Relaxed structures: P-3m1 MgI2(0001) on R3m InSe(0001)

1 cell of MgI2(0001) on 1 of InSe(0001), with [2-1-10] along [1-210]; the film is strained by −3.2% and −3.2% in the plane and +1.9% along its normal. The learned potential PET-MAD placed the film on the substrate, for up to three pairs of terminations. DFT then relaxed up to 6 Å on each side of the interface, with the rest of the substrate held and the rest of the film rigid, and the same atoms of each slab alone.

The interface (6 I, 6 In, 3 Mg and 6 Se atoms), relaxed in r2SCAN+rVV10:
21
Lattice="4.022 0 0 -2.011 3.4832 0 0 0 56" pbc="T T F"
Se 0.005 0.006 6.608
In 0.005 2.328 7.881
In 0 2.322 10.676
Se 0 0 11.947
Se 0 2.322 15.051
In 2.011 1.161 16.321
In 2.011 1.161 19.109
Se 0 2.322 20.379
Se 2.011 1.161 23.483
In -0.001 0.001 24.754
In 2.005 3.478 27.545
Se 2.005 1.156 28.815
I 2.017 3.463 32.128
Mg 2.018 1.141 33.833
I 0.008 2.3 35.531
I -1.996 3.466 39.04
Mg 2.026 1.144 40.749
I 0.015 2.305 42.458
I -1.998 3.463 45.99
Mg 2.023 1.139 47.692
I 0.014 2.301 49.392

The strained slab of P-3m1 MgI2(0001) alone (6 I and 3 Mg atoms), relaxed in r2SCAN+rVV10:
9
Lattice="4.022 0 0 -2.011 3.4832 0 0 0 30.72" pbc="T T F"
I -1.991 3.461 6.716
Mg 2.031 1.141 8.419
I 0.018 2.299 10.121
I -1.996 3.466 13.651
Mg 2.026 1.144 15.361
I 0.015 2.305 17.069
I -1.998 3.463 20.602
Mg 2.023 1.139 22.303
I 0.014 2.301 24.004
